Relaxed structures: amorphous SiO2/HfO2 with an oxide layer of 75% Ti and 25% Nd

Each slab has the added oxide between SiO2 below and HfO2 above. Learned potentials melted, quenched and relaxed it. DFT then relaxed only its middle, for up to 12 steps.

A slab (Hf24Nd2O111Si24Ti6), relaxed in r2SCAN:
167
Lattice="10.5 0 0 0 10.5 0 0 0 29" pbc="T T F"
O 2.104 0.169 5.321
O 1.002 2.716 5.259
O 2.278 7.878 5.28
O 9.487 4.816 5.376
O 1.642 5.239 5.387
O 3.65 2.209 5.524
O 10.461 9.365 5.583
Si 0.465 4.179 5.801
Si 2.14 1.703 5.873
Si 1.547 9.244 5.862
O 7.857 9.764 5.929
O 6.905 5.936 6.024
O 4.192 6.049 5.966
Si 2.596 6.413 5.985
O 9.032 7.354 5.966
O 5.622 3.816 6.123
Si 8.516 5.862 6.237
O 6.033 1.217 6.295
Si 9.152 8.893 6.395
Si 4.952 2.414 6.471
Si 5.515 5.344 6.638
Si 6.982 0.121 6.998
O 0.287 3.91 7.391
O 2.01 1.713 7.51
O 2.138 6.531 7.54
O 1.738 9.137 7.466
O 8.753 5.523 7.801
O 6.092 9.52 7.828
O 8.085 0.843 7.981
O 4.447 2.524 8.022
O 9.304 9.105 8.03
O 5.449 5.414 8.274
O 3.814 0.083 8.389
Si 2.284 7.912 8.363
Si 9.769 4.477 8.491
Si 3.244 1.565 8.552
O 3.886 8.082 8.611
Si 4.805 9.402 8.799
O 8.926 3.118 8.891
Si 8.438 1.66 9.33
Si 9.074 9.49 9.582
Si 6.201 5.648 9.726
O 9.477 0.544 9.91
O 0.002 4.835 9.865
O 7.73 6.273 9.948
O 1.732 7.935 9.856
O 2.748 1.878 10.045
O 7.596 9.072 10.101
O 6.278 4.18 10.361
O 5.003 9.631 10.4
O 7.317 1.856 10.488
O 9.969 8.627 10.605
O 5.56 6.801 10.688
Si 1.014 8.76 11.035
Ti 7.265 7.601 11.133
O 1.383 10.354 11.088
Si 1.733 1.441 11.225
O 0.547 2.541 11.295
Si 7.172 3.254 11.339
Si 10.29 4.005 11.264
O 8.714 3.785 11.598
Si 5.135 9.591 11.989
O 0.475 5.032 12.293
O 1.192 7.973 12.429
O 6.238 8.585 12.513
O 5.166 0.643 12.607
O 2.558 1.488 12.647
O 6.369 3.187 12.717
O 8.563 7.421 12.709
O 3.634 9.388 12.832
Si 3.681 0.531 13.273
Hf 0.058 6.593 13.354
Si 8.325 8.409 14.039
O 7.909 9.993 14.21
Ti 5.543 3.428 14.358
O 9.412 4.889 14.391
O 9.927 8.645 14.427
O 9.621 2.019 14.492
O 1.556 6.353 14.637
O 3.729 3.906 14.761
Ti 9.688 0.168 14.935
O 3.558 0.487 14.885
Nd 2.852 8.42 15.013
O 6.46 4.753 15.112
O 7.561 7.483 15.112
O 5.858 1.967 15.244
Si 9.821 3.488 15.154
O 0.963 0.127 15.523
Hf 2.469 4.988 15.748
O 0.834 3.579 15.846
Hf 8.031 5.688 15.861
O 4.924 8.622 15.946
Nd 6.376 10.447 16.078
O 3.595 6.563 16.18
Ti 2.485 0.839 16.436
O 8.955 3.706 16.548
O 8.944 0.155 16.565
O 9.749 6.529 16.599
O 2.789 9.829 17.24
Hf 5.122 7.174 17.402
O 3.593 2.074 17.591
O 6.86 5.907 17.561
O 1.168 1.615 17.769
O 1.552 5.19 17.788
O 6.273 1.787 17.941
O 6.474 8.729 17.926
Hf 0.036 3.514 17.985
O 4.376 4.904 18.022
Hf 10.241 0.097 18.196
O 0.63 8.736 18.154
Ti 4.957 3.173 18.361
Hf 10.362 6.839 18.375
O 9.367 2.042 18.767
O 9.458 4.949 18.943
O 3.661 7.337 18.854
O 8.636 10.163 19.234
O 8.7 7.375 19.317
Hf 2.428 8.908 19.347
Hf 7.522 1.544 19.435
Hf 2.761 5.257 19.414
Hf 7.572 5.527 19.422
Hf 2.537 1.665 19.472
Ti 7.294 8.793 19.515
O 6.597 3.596 19.735
O 3.546 10.49 19.669
O 3.857 3.288 19.832
O 1.276 3.536 19.774
O 1.014 0.116 19.894
O 1.356 6.872 19.902
O 6.288 7.043 19.946
O 6.367 10.44 20
O 7.568 1.764 21.545
O 7.571 5.271 21.547
O 2.321 1.768 21.557
O 2.324 5.266 21.564
O 2.321 8.761 21.557
O 7.569 8.763 21.552
O 5.041 1.757 21.745
O 10.296 1.767 21.747
O 10.296 8.765 21.745
O 5.046 5.26 21.754
O 10.297 5.263 21.751
O 5.045 8.757 21.751
Hf 0.912 0.014 22.036
Hf 6.158 0.009 22.034
Hf 0.914 3.515 22.045
Hf 6.157 3.509 22.029
Hf 0.915 7.014 22.042
Hf 6.163 7.01 22.039
Hf 3.577 1.756 23.142
Hf 8.824 1.763 23.131
Hf 3.58 5.257 23.147
Hf 8.824 5.263 23.134
Hf 3.577 8.755 23.142
Hf 8.827 8.764 23.134
O 2.285 0.013 23.508
O 7.533 0.019 23.503
O 2.285 3.508 23.52
O 7.532 3.516 23.496
O 2.285 7.016 23.519
O 7.534 7.015 23.513
O 4.728 0.006 23.567
O 9.974 0.014 23.559
O 4.728 3.503 23.564
O 9.972 3.512 23.566
O 4.728 7.005 23.569
O 9.974 7.016 23.56

A slab (Hf24Nd2O111Si24Ti6), relaxed in r2SCAN:
167
Lattice="10.5 0 0 0 10.5 0 0 0 29" pbc="T T F"
O 3.56 4.599 5.194
O 1.228 3.155 5.397
O 6.222 5.467 5.448
O 5.62 2.829 5.52
O 1.014 5.761 5.547
O 0.452 0.403 5.791
Si 5.069 4.354 5.84
Si 2.032 4.522 5.846
O 6.392 0.08 5.905
O 8.871 6.285 5.862
O 6.923 8.059 5.969
O 0.21 8.219 6.052
Si 7.275 6.494 6.203
Si 10.4 6.647 6.348
Si 0.953 1.858 6.358
Si 6.131 1.59 6.472
Si 10.399 9.663 6.724
Si 7.186 9.444 6.784
O 8.786 9.761 6.895
O 2.431 1.623 6.967
O 7.603 1.926 7.031
O 10.278 2.245 7.412
O 4.848 4.446 7.447
O 2.263 4.556 7.458
O 5.017 1.381 7.626
O 8.531 4.134 7.787
O 7.056 6.276 7.795
Si 8.781 2.547 7.919
O 0.083 6.417 7.958
Si 3.51 1.493 8.16
O 0.661 9.747 8.17
O 6.623 9.384 8.319
Si 3.548 4.322 8.417
Si 7.683 5.137 8.726
O 3.064 0.186 8.969
O 2.568 8.104 8.953
O 3.448 2.837 9.064
Si 1.902 9.571 9.171
O 8.465 2.121 9.421
O 3.466 5.574 9.396
Si 10.37 5.687 9.408
O 8.797 5.952 9.642
O 6.642 4.615 9.827
O 0.032 4.106 9.872
Si 2.561 6.798 9.912
Si 6.922 9.281 9.961
O 1.038 6.412 10.293
O 6.926 0.298 10.504
O 8.297 8.654 10.62
O 5.66 8.506 10.66
O 1.372 9.736 10.705
Si 7.742 1.63 10.807
O 3.382 7.195 11.249
O 2.371 1.522 11.359
O 6.622 2.651 11.376
Si 6.845 4.268 11.431
Ti 9.889 3.382 11.48
O 9.112 1.734 11.707
Si 4.466 8.324 11.731
O 3.397 4.092 11.81
O 8.447 4.392 11.871
O 3.671 9.712 11.92
Si 2.234 10.478 11.866
Si 2.424 2.89 12.225
Si 8.691 8.383 12.221
O 5.878 5.209 12.315
O 0.923 3.461 12.508
O 10.194 7.905 12.648
O 7.783 7.08 12.663
Ti 3.945 5.515 12.88
O 4.858 7.489 13.086
O 8.225 9.655 13.121
O 1.602 10.491 13.331
O 2.253 6.053 13.354
O 5.477 0.071 13.704
O 2.937 2.379 13.678
Ti 6.494 6.754 13.84
O 5.692 2.79 14.141
Hf 0.867 7.176 14.077
Ti 4.51 1.519 14.345
Ti 6.978 9.924 14.485
O 4.337 4.994 14.564
O 6.758 8.15 14.984
Si 1.811 10.254 14.981
O 6.842 5.484 15.114
O 1.618 8.639 15.068
O 10.152 3.225 15.168
Nd 1.82 3.73 15.409
O 3.316 0.262 15.477
Ti 5.743 3.896 15.508
O 0.567 5.933 15.626
O 7.2 0.399 15.928
O 0.775 0.53 15.885
O 4.299 2.575 15.926
O 7.447 3.282 16.063
Si 9.041 3.337 16.28
O 9.335 4.673 17.252
Nd 7.368 6.179 17.339
O 1.966 2.342 17.431
O 5.35 4.753 17.424
Hf 3.893 1.166 17.499
O 9.242 2.211 17.513
O 2.282 4.884 17.451
O 9.354 7.417 17.523
O 5.407 7.412 17.574
Hf 0.437 6.149 17.718
O 2.143 7.373 17.667
O 9.168 10.227 17.694
O 5.761 2.123 17.828
Hf 0.438 0.789 17.894
Hf 7.347 0.788 17.919
Hf 3.84 6.165 18.022
O 5.237 10.22 18.03
O 2.412 10.354 18.177
Hf 2.114 3.527 19.112
Hf 5.634 3.611 19.088
O 7.406 4.618 19.109
Hf 5.742 8.637 19.135
Hf 9.137 8.746 19.09
Hf 9.13 3.535 19.187
O 0.383 4.72 19.233
Hf 1.996 8.697 19.192
O 3.769 2.17 19.43
O 0.346 9.868 19.422
O 7.378 9.859 19.35
O 3.864 4.806 19.498
O 7.396 7.39 19.503
O 7.577 2.108 19.6
O 0.418 2.169 19.568
O 0.396 7.361 19.57
O 3.869 7.624 19.594
O 2.139 3.3 21.246
O 5.642 3.303 21.243
O 9.133 3.306 21.247
O 2.155 8.549 21.239
O 5.649 8.553 21.239
O 9.141 8.554 21.246
O 2.144 0.774 21.435
O 5.648 0.777 21.434
O 9.146 0.776 21.438
O 2.147 6.022 21.439
O 5.648 6.024 21.441
O 9.147 6.028 21.449
Hf 0.395 1.89 21.728
Hf 3.896 1.891 21.724
Hf 7.396 1.895 21.726
Hf 0.4 7.137 21.729
Hf 3.899 7.14 21.725
Hf 7.396 7.143 21.731
Hf 2.145 4.554 22.831
Hf 5.644 4.554 22.831
Hf 9.143 4.555 22.836
Hf 2.15 9.802 22.824
Hf 5.649 9.805 22.823
Hf 9.147 9.806 22.829
O 3.897 0.453 23.249
O 0.389 3.258 23.202
O 3.894 3.26 23.198
O 7.388 3.262 23.204
O 0.404 8.508 23.196
O 3.903 8.511 23.197
O 7.393 8.513 23.203
O 0.397 0.449 23.255
O 7.399 0.455 23.252
O 0.399 5.7 23.261
O 3.893 5.703 23.257
O 7.394 5.705 23.261

A slab (Hf24Nd2O111Si24Ti6), relaxed in r2SCAN:
167
Lattice="10.5 0 0 0 10.5 0 0 0 29" pbc="T T F"
O 8.038 7.598 5.278
O 9.515 9.741 5.301
O 1.297 8.131 5.364
O 1.598 0.231 5.528
O 1.614 5.299 5.481
O 8.597 4.931 5.664
O 2.584 2.646 5.778
O 6.602 9.758 5.757
Si 8.099 9.102 5.908
Si 0.568 9.525 5.861
O 4.185 0.449 6.239
Si 8.619 6.443 6.242
Si 1.216 6.733 6.204
O 0.085 3.268 6.276
Si 1.607 3.85 6.286
Si 2.69 1.112 6.361
O 10.165 6.702 6.644
Si 9.147 3.828 6.739
O 7.977 2.748 6.905
Si 5.559 10.349 6.897
O 2.138 6.81 7.539
O 8.351 9.051 7.52
O 0.426 9.484 7.487
O 6.371 1.012 7.644
O 7.773 6.522 7.615
O 2.039 4.202 7.804
O 2.243 1.185 7.93
O 9.152 0.88 8.105
Si 7.746 1.691 8.101
O 5.19 9.317 8.129
O 9.245 4.48 8.248
Si 9.56 9.828 8.275
Si 2.451 5.575 8.552
Si 8.066 5.465 8.795
O 4.051 5.562 8.797
O 6.657 4.666 8.874
Si 2.636 1.547 9.437
O 3.994 2.472 9.562
Si 5.452 5.541 9.573
Si 5.47 8.698 9.596
O 7.419 1.968 9.66
O 6.007 7.106 9.678
O 1.527 5.689 9.837
O 9.604 9.627 9.917
O 2.864 0.134 10.145
O 1.495 2.306 10.299
O 8.5 5.964 10.265
O 6.25 9.972 10.26
O 4.139 8.434 10.426
O 1.584 8.255 10.463
Si 6.78 0.943 10.762
O 5.184 4.59 10.935
Si 2.809 9.212 10.862
Si 4.601 3.023 10.975
Si 1.507 6.733 11.084
O 5.657 1.894 11.486
Si 9.008 9.669 11.472
Si 8.931 6.721 11.637
O 8.292 8.203 11.601
O 7.999 0.438 11.692
Si 1.721 2.781 11.84
O 0.038 6.69 11.757
O 3.321 3.236 11.977
O 2.699 6.379 12.044
O 0.776 4.025 12.167
O 2.813 9.444 12.433
O 1.492 1.582 12.893
O 9.881 9.821 12.853
O 8.567 5.928 13.016
O 8.823 3.028 13.235
Ti 9.843 4.381 13.26
Nd 4.081 5.421 13.478
O 4.933 10.186 13.784
Si 3.528 9.343 13.854
O 3.798 7.816 14.316
O 4.76 3.513 14.457
O 7.558 9.065 14.493
Ti 9.098 10.099 14.548
Ti 1.546 1.12 14.646
O 0.006 3.907 14.938
O 2.447 10.043 14.861
O 7.746 0.978 15.006
O 2.37 5.633 15.035
Ti 6.173 10.303 15.092
O 10.324 1.092 15.315
O 2.642 2.296 15.415
Hf 8.668 2.839 15.376
O 7.844 4.573 15.413
Nd 8.224 6.765 15.509
Si 4.205 2.715 15.692
O 9.843 8.88 15.715
O 5.141 1.378 16.068
O 5.09 5.936 16.066
O 5.513 8.995 16.149
Hf 3.442 7.02 16.177
Ti 1.085 4.957 16.273
O 10.34 6.176 16.327
O 4.173 3.425 17.199
O 2.123 8.055 17.32
O 9.017 2.772 17.356
O 2.473 5.612 17.504
Hf 0.349 8.963 17.454
O 1.18 3.41 17.558
O 1.482 0.25 17.669
O 7.146 6.997 17.67
O 6.927 0.172 17.826
O 6.544 3.504 17.919
Hf 5.525 5.285 17.975
Hf 0.09 1.738 18.148
Hf 5.458 1.729 18.138
Hf 5.892 8.811 18.085
O 9.508 10.398 18.232
O 4.467 7.349 18.255
O 4.497 10.178 18.587
O 9.919 7.813 18.691
Hf 2.659 3.743 19.011
O 9.295 5.099 19.094
Hf 8.131 3.552 19.222
Hf 2.622 6.915 19.185
Hf 2.724 0.197 19.291
O 3.861 2.006 19.286
Hf 8.389 6.807 19.335
Ti 8.082 0.27 19.356
O 4.108 5.121 19.356
O 1.439 1.879 19.715
O 9.246 1.853 19.691
O 6.805 5.339 19.715
O 1.84 8.839 19.73
O 7.18 8.882 19.7
O 6.762 1.732 19.759
O 1.541 5.327 19.808
O 2.764 0.079 21.383
O 8.015 0.079 21.387
O 2.762 3.579 21.385
O 8.014 3.578 21.389
O 2.764 7.079 21.382
O 8.016 7.078 21.387
O 0.236 0.079 21.576
O 5.486 0.079 21.58
O 0.234 3.58 21.58
O 5.484 3.577 21.579
O 0.235 7.079 21.579
O 5.488 7.078 21.578
Hf 1.35 1.83 21.866
Hf 6.602 1.829 21.872
Hf 1.35 5.33 21.866
Hf 6.601 5.327 21.87
Hf 1.351 8.829 21.864
Hf 6.602 8.828 21.869
Hf 4.014 0.077 22.969
Hf 9.267 0.077 22.97
Hf 4.013 3.576 22.97
Hf 9.264 3.578 22.973
Hf 4.015 7.077 22.966
Hf 9.265 7.079 22.972
O 2.719 1.83 23.341
O 7.971 1.831 23.347
O 2.718 5.333 23.34
O 7.969 5.33 23.346
O 2.72 8.832 23.339
O 7.97 8.831 23.345
O 5.161 1.828 23.396
O 10.412 1.827 23.393
O 5.159 5.326 23.392
O 10.412 5.329 23.394
O 5.161 8.827 23.392
O 10.413 8.829 23.392

A slab (Hf24Nd2O111Si24Ti6), relaxed in r2SCAN:
167
Lattice="10.5 0 0 0 10.5 0 0 0 29" pbc="T T F"
O 6.117 7.909 5.249
O 3.55 8.438 5.187
O 8.722 7.001 5.42
O 0.806 8.001 5.382
O 2.307 5.9 5.628
O 5.354 0.035 5.846
Si 2.321 7.546 5.809
O 6.654 5.325 5.889
Si 4.986 8.916 5.874
Si 7.18 6.887 5.979
O 6.625 2.439 6.251
Si 10.06 7.42 6.286
O 7.717 10.283 6.715
Si 6.469 0.862 6.771
O 0.992 3.598 6.822
Si 6.401 3.985 6.832
Si 1.484 5.181 6.877
O 0.138 6.085 7.046
O 9.618 8.591 7.338
O 4.889 4.062 7.402
O 2.421 7.739 7.424
O 7.299 7.582 7.465
O 4.834 8.659 7.48
Si 8.091 9.01 7.702
O 7.447 4.266 8.031
O 2.571 5.163 8.103
Si 1.266 2.675 8.157
O 0.709 1.144 8.27
O 2.889 2.609 8.348
Si 3.432 8.661 8.274
O 2.777 10.134 8.267
O 6.251 1.048 8.396
Si 3.678 4.028 8.468
O 7.928 9.564 9.186
Si 1.664 0.238 9.265
Si 6.84 0.181 9.636
O 0.85 3.454 9.552
Si 7.772 4.322 9.583
O 8.369 5.82 9.778
O 3.016 8.043 9.77
O 0.824 9.524 9.907
O 8.903 3.248 9.953
O 4.102 4.304 10.011
O 0.271 7.075 10.077
O 5.64 9.837 10.286
Si 1.479 8.127 10.404
O 2.332 1.023 10.508
O 6.548 3.936 10.529
Si 10.274 3.538 10.742
O 7.574 1.079 10.756
Si 9.512 6.35 10.789
Si 5.082 3.63 11.128
O 4.691 2.046 11.198
O 10.162 5.007 11.468
Si 3.407 1.15 11.721
O 8.669 7.246 11.862
Si 5.42 9.556 11.87
O 10.434 2.505 11.982
O 1.651 8.052 12.013
O 5.921 7.999 12.091
O 3.925 10.116 12.089
Si 7.713 0.8 12.335
O 5.134 4.238 12.628
O 8.946 10.302 12.673
O 6.345 0.066 12.787
Si 7.289 7.362 12.76
O 2.763 1.86 12.989
O 8.094 2.168 13.168
Si 9.695 2.448 13.438
O 7.17 5.906 13.504
Ti 1.545 8.095 13.79
O 7.663 8.436 13.889
O 10.375 1.109 14.232
Si 9.53 10.143 14.194
Ti 5.869 4.566 14.309
O 1.73 6.332 14.346
O 10.434 8.806 14.316
O 2.616 9.43 14.302
O 10.112 3.659 14.389
Nd 1.894 2.252 14.917
O 4.64 5.733 14.904
O 5.035 2.969 15.012
Nd 8.996 5.693 15.145
O 5.216 8.733 15.079
O 8.509 10.293 15.44
Ti 7.024 9.046 15.497
Ti 3.01 5.888 15.622
O 7.301 4.373 15.702
Ti 3.711 9.312 15.759
O 2.468 4.189 16.027
O 6.242 0.474 16.125
O 3.342 0.731 16.091
O 7.818 7.524 16.146
O 2.792 7.7 16.202
Ti 5.071 1.805 16.317
O 6.328 2.469 17.638
O 9.063 5.673 17.622
O 1.277 2.269 17.669
O 8.871 2.28 17.746
O 6.519 9.143 17.699
O 3.725 5.796 17.77
O 1.26 5.873 17.805
O 3.822 9.372 17.812
Hf 7.712 0.53 17.902
O 3.836 2.377 17.862
O 6.501 5.837 17.901
O 1.322 9.396 17.865
Hf 7.603 4.101 17.957
O 8.962 9.361 17.96
Hf 2.386 4.085 18.128
Hf 2.435 0.604 18.208
Hf 7.671 7.515 18.173
Hf 2.371 7.598 18.236
Hf 10.235 2.317 19.272
Hf 5.079 5.818 19.335
Hf 10.295 5.792 19.3
Hf 5.163 9.307 19.334
O 6.24 0.585 19.353
Hf 5.136 2.376 19.418
Hf 10.346 9.382 19.361
O 0.911 4.034 19.521
O 0.941 0.651 19.615
O 6.232 4.059 19.576
O 0.892 7.587 19.614
O 8.888 4.084 19.704
O 6.185 7.582 19.657
O 3.701 0.583 19.8
O 8.896 0.636 19.76
O 3.673 4.081 19.782
O 8.929 7.446 19.777
O 3.681 7.582 19.78
O 4.809 2.33 21.458
O 10.058 2.328 21.457
O 4.809 5.819 21.457
O 10.058 5.824 21.456
O 4.812 9.32 21.452
O 10.064 9.322 21.456
O 2.279 2.323 21.647
O 2.28 5.822 21.648
O 7.535 9.321 21.645
O 7.529 2.325 21.651
O 7.53 5.822 21.653
O 2.284 9.323 21.655
Hf 3.396 0.574 21.937
Hf 8.647 0.575 21.933
Hf 3.399 4.074 21.939
Hf 8.648 4.074 21.939
Hf 3.399 7.572 21.935
Hf 8.65 7.572 21.938
Hf 0.81 2.323 23.041
Hf 6.061 2.323 23.043
Hf 0.812 5.822 23.042
Hf 6.061 5.821 23.044
Hf 0.811 9.322 23.044
Hf 6.064 9.32 23.036
O 4.764 0.575 23.408
O 10.012 0.577 23.409
O 4.765 4.08 23.417
O 10.016 4.08 23.414
O 4.768 7.573 23.407
O 10.018 7.575 23.414
O 1.955 0.574 23.466
O 7.206 0.57 23.458
O 1.959 4.07 23.465
O 7.209 4.069 23.468
O 1.961 7.57 23.464
O 7.211 7.574 23.465

A slab (Hf24Nd2O111Si24Ti6), relaxed in r2SCAN:
167
Lattice="10.5 0 0 0 10.5 0 0 0 29" pbc="T T F"
O 10.174 3.996 5.441
O 0.719 6.55 5.509
O 10.313 9.225 5.602
O 7.575 3.194 5.743
O 9.475 1.37 5.832
O 2.319 4.42 5.819
O 6.128 1.006 5.919
Si 9.132 2.937 6.149
O 4.923 3.544 6.094
Si 0.816 5 6.073
Si 0.765 8.012 6.213
O 2.261 8.677 6.273
Si 6.217 2.586 6.42
O 4.152 6.164 6.362
Si 10.264 0.127 6.486
O 5.412 8.695 6.496
Si 3.755 4.588 6.592
O 3.888 0.28 6.672
O 1.303 0.606 6.702
Si 5.433 10.312 6.813
Si 2.505 10.096 7.075
Si 4.936 7.294 7.238
O 0.504 5.069 7.671
O 6.242 6.45 7.685
O 9.269 3.171 7.754
O 0.287 7.834 7.757
O 9.679 10.195 7.949
O 6.409 2.52 8.045
O 8.171 8.088 8.107
O 3.454 4.271 8.156
O 6.099 10.469 8.296
Si 9.75 4.507 8.539
O 4.032 7.667 8.542
Si 9.619 8.668 8.507
O 8.523 5.543 8.665
Si 7.463 6.754 8.678
O 2.544 9.824 8.667
Si 6.594 1.3 9.107
Si 3.349 8.735 9.582
O 8.066 1.125 9.685
Si 3.621 4.364 9.756
O 5.257 4.558 10.032
O 10.315 4.32 10.062
O 6.959 7.164 10.144
O 9.87 8.523 10.1
O 5.532 1.597 10.26
O 2.585 5.421 10.417
O 3.589 2.977 10.6
O 2.386 7.954 10.619
O 4.383 9.461 10.612
Si 5.353 3.123 10.848
Si 8.17 1.73 11.181
O 7.181 3.091 11.208
O 9.665 2.254 11.396
Si 2.145 6.585 11.442
Si 10.052 3.803 11.57
Si 10.03 8.029 11.625
Si 7.024 7.276 11.744
O 0.53 6.702 11.806
O 7.871 0.536 12.203
O 8.599 7.479 12.2
Si 4.888 9.477 12.15
O 6.329 5.978 12.341
O 6.215 8.578 12.283
O 8.933 4.639 12.398
O 5.126 3.313 12.505
O 5.354 0.495 12.623
O 0.114 9.206 12.568
O 2.209 1.589 12.729
O 0.733 3.776 12.733
Ti 4.009 1.819 12.926
O 2.906 6.366 12.857
Hf 7.029 4.293 13.071
O 3.777 9.227 13.291
Si 1.117 2.388 13.609
Ti 7.028 0.664 13.83
O 10.318 1.438 13.925
O 7.194 2.384 13.921
Ti 10.282 9.707 14.311
O 8.437 9.778 14.344
Nd 9.945 5.583 14.421
Si 3.228 6.131 14.445
O 4.122 1.73 14.624
O 7.643 5.314 14.643
O 3.941 4.739 14.797
O 1.71 2.903 15.023
O 4.249 7.275 15.011
O 10.223 8.051 15.065
Ti 3.929 9.036 15.158
O 1.81 6.209 15.283
O 5.851 10.104 15.305
O 9.469 3.598 15.462
O 2.223 8.951 15.537
Ti 9.506 1.9 15.695
O 0.156 0.191 15.974
O 7.804 1.054 15.979
Hf 3.493 3.18 15.992
Hf 7.615 9.223 16.167
O 5.603 3.156 16.322
Hf 1.017 7.521 16.637
O 6.722 7.504 16.579
Nd 6.788 5.041 16.701
O 9.892 6.249 16.85
Hf 5.963 1.282 17.06
O 3.935 1.516 17.311
O 4.191 9.029 17.416
O 9.19 9.135 17.519
O 9.872 1.994 17.589
O 4.794 6.005 17.716
O 2.735 3.801 17.806
O 6.742 9.872 17.907
Hf 0.173 0.11 17.994
Ti 5.463 7.748 18.013
O 1.403 8.924 18.124
O 8.269 4.5 18.321
O 1.476 6.208 18.381
O 6.867 2.075 18.573
Hf 9.919 5.697 18.782
O 1.804 0.78 19.028
Hf 3.316 5.572 19.009
Hf 3.264 2.215 19.105
Hf 8.673 2.608 19.1
Hf 3.115 9.463 19.106
O 6.669 7.668 19.349
Hf 8.132 9.011 19.277
O 9.351 0.406 19.576
O 9.513 7.498 19.621
O 3.984 7.584 19.551
O 4.351 0.503 19.653
O 4.287 3.942 19.721
O 10.187 3.92 19.727
O 3.16 2.266 21.287
O 8.411 2.268 21.291
O 3.152 5.752 21.29
O 8.402 5.752 21.291
O 3.159 9.256 21.288
O 8.411 9.256 21.29
O 0.435 2.258 21.481
O 5.685 2.261 21.484
O 0.428 5.754 21.486
O 5.678 5.76 21.491
O 0.435 9.253 21.478
O 5.681 9.257 21.485
Hf 4.57 0.511 21.773
Hf 9.821 0.505 21.771
Hf 4.564 4.009 21.776
Hf 9.811 4.005 21.777
Hf 4.564 7.508 21.777
Hf 9.816 7.504 21.774
Hf 1.902 2.257 22.869
Hf 7.153 2.26 22.874
Hf 1.897 5.753 22.873
Hf 7.148 5.758 22.877
Hf 1.901 9.253 22.869
Hf 7.151 9.257 22.871
O 3.193 0.509 23.238
O 8.444 0.51 23.238
O 3.188 4.006 23.247
O 3.189 7.505 23.244
O 8.441 7.506 23.242
O 0.754 0.503 23.296
O 6.004 0.509 23.299
O 0.747 4.004 23.303
O 5.997 4.009 23.305
O 8.438 4.009 23.252
O 0.75 7.506 23.302
O 6 7.512 23.307
